Relaxed surfaces of Nb5Mo2Pd2N6 (P3m1)

Miller indices refer to the conventional cell with roughly a = 2.9 Å, c = 23.8 Å. A slab's termination, or an adsorbate's site, needn't be the most stable one. Unless it was free, the lattice is the bulk crystal's, which may come from another functional.

A (0001) slab (2 Mo, 6 N, 5 Nb and 2 Pd atoms), relaxed in RPBE with the first 11 atoms held:
15
Lattice="2.9421 0 0 -1.471 2.5479 0 0 0 36.4577" pbc="T T F"
N 0 1.699 10.89
Nb 0 0 12.356
N 0 1.699 13.806
Nb 0 0 15.267
N 0 1.699 16.717
Nb 0 0 18.174
N 0 1.699 19.629
Nb 0 0 21.081
N 0 1.699 22.542
Nb 0 0 23.993
N 0 1.699 25.447
Pd 0 1.699 7.385
Mo 0 0 9.508
Mo 0 0 26.843
Pd 1.471 0.849 29.054

A (0001) slab with H added as an adsorbate (1 H, 6 Mo, 18 N, 15 Nb and 6 Pd atoms), relaxed in RPBE with the first 39 atoms held:
46
Lattice="0 5.0958 0 -4.4131 2.5479 0 0 0 36.4577" pbc="T T F"
Pd -1.471 0.849 6.154
Pd -2.942 3.397 6.154
Pd 0 3.397 6.154
Mo 0 0 8.364
Mo -1.471 2.548 8.364
Mo -2.942 5.096 8.364
N -2.942 1.699 9.76
N 0 1.699 9.76
N -1.471 4.247 9.76
Nb 0 0 11.214
Nb -1.471 2.548 11.214
Nb -2.942 5.096 11.214
N -2.942 1.699 12.666
N 0 1.699 12.666
N -1.471 4.247 12.666
Nb 0 0 14.127
Nb -1.471 2.548 14.127
Nb -2.942 5.096 14.127
N -2.942 1.699 15.579
N 0 1.699 15.579
N -1.471 4.247 15.579
Nb 0 0 17.034
Nb -1.471 2.548 17.034
Nb -2.942 5.096 17.034
N -2.942 1.699 18.49
N 0 1.699 18.49
N -1.471 4.247 18.49
Nb 0 0 19.941
Nb -1.471 2.548 19.941
Nb -2.942 5.096 19.941
N -2.942 1.699 21.402
N 0 1.699 21.402
N -1.471 4.247 21.402
Nb 0 0 22.851
Nb -1.471 2.548 22.851
Nb -2.942 5.096 22.851
N -2.942 1.699 24.317
N 0 1.699 24.317
N -1.471 4.247 24.317
Mo 0 0 25.69
Mo -1.471 2.548 25.69
Mo -2.942 5.096 25.69
Pd -2.894 1.671 27.823
Pd -0.05 1.672 27.819
Pd -1.472 4.303 27.819
H -1.472 0.85 28.767

A (0001) slab with H added as an adsorbate (1 H, 6 Mo, 18 N, 15 Nb and 6 Pd atoms), relaxed in RPBE with the first 39 atoms held:
46
Lattice="0 5.0958 0 -4.4131 2.5479 0 0 0 36.4577" pbc="T T F"
Pd -2.942 1.699 6.135
Pd 0 1.699 6.135
Pd -1.471 4.247 6.135
Mo 0 0 8.258
Mo -1.471 2.548 8.258
Mo -2.942 5.096 8.258
N -2.942 1.699 9.64
N 0 1.699 9.64
N -1.471 4.247 9.64
Nb 0 0 11.106
Nb -1.471 2.548 11.106
Nb -2.942 5.096 11.106
N -2.942 1.699 12.556
N 0 1.699 12.556
N -1.471 4.247 12.556
Nb 0 0 14.017
Nb -1.471 2.548 14.017
Nb -2.942 5.096 14.017
N -2.942 1.699 15.467
N 0 1.699 15.467
N -1.471 4.247 15.467
Nb 0 0 16.924
Nb -1.471 2.548 16.924
Nb -2.942 5.096 16.924
N -2.942 1.699 18.379
N 0 1.699 18.379
N -1.471 4.247 18.379
Nb 0 0 19.831
Nb -1.471 2.548 19.831
Nb -2.942 5.096 19.831
N -2.942 1.699 21.292
N 0 1.699 21.292
N -1.471 4.247 21.292
Nb 0 0 22.743
Nb -1.471 2.548 22.743
Nb -2.942 5.096 22.743
N -2.942 1.699 24.197
N 0 1.699 24.197
N -1.471 4.247 24.197
Mo -0.001 0.001 25.596
Mo -1.471 2.548 25.577
Mo -2.942 5.096 25.577
Pd -1.497 0.864 27.844
Pd -2.916 3.412 27.844
Pd 0 3.367 27.844
H -4.412 2.548 28.365

A (0001) slab with H added as an adsorbate (1 H, 6 Mo, 18 N, 15 Nb and 6 Pd atoms), relaxed in RPBE with the first 39 atoms held:
46
Lattice="0 5.0958 0 -4.4131 2.5479 0 0 0 36.4577" pbc="T T F"
Pd -1.471 0.849 6.154
Pd -2.942 3.397 6.154
Pd 0 3.397 6.154
Mo 0 0 8.364
Mo -1.471 2.548 8.364
Mo -2.942 5.096 8.364
N -2.942 1.699 9.76
N 0 1.699 9.76
N -1.471 4.247 9.76
Nb 0 0 11.214
Nb -1.471 2.548 11.214
Nb -2.942 5.096 11.214
N -2.942 1.699 12.666
N 0 1.699 12.666
N -1.471 4.247 12.666
Nb 0 0 14.127
Nb -1.471 2.548 14.127
Nb -2.942 5.096 14.127
N -2.942 1.699 15.579
N 0 1.699 15.579
N -1.471 4.247 15.579
Nb 0 0 17.034
Nb -1.471 2.548 17.034
Nb -2.942 5.096 17.034
N -2.942 1.699 18.49
N 0 1.699 18.49
N -1.471 4.247 18.49
Nb 0 0 19.941
Nb -1.471 2.548 19.941
Nb -2.942 5.096 19.941
N -2.942 1.699 21.402
N 0 1.699 21.402
N -1.471 4.247 21.402
Nb 0 0 22.851
Nb -1.471 2.548 22.851
Nb -2.942 5.096 22.851
N -2.942 1.699 24.317
N 0 1.699 24.317
N -1.471 4.247 24.317
Mo -1.471 2.546 25.689
Mo -2.942 5.094 25.689
Mo 0 5.094 25.699
Pd 0 1.659 27.84
Pd -1.44 4.261 27.839
Pd -2.973 6.809 27.839
H 0 5.089 28.732
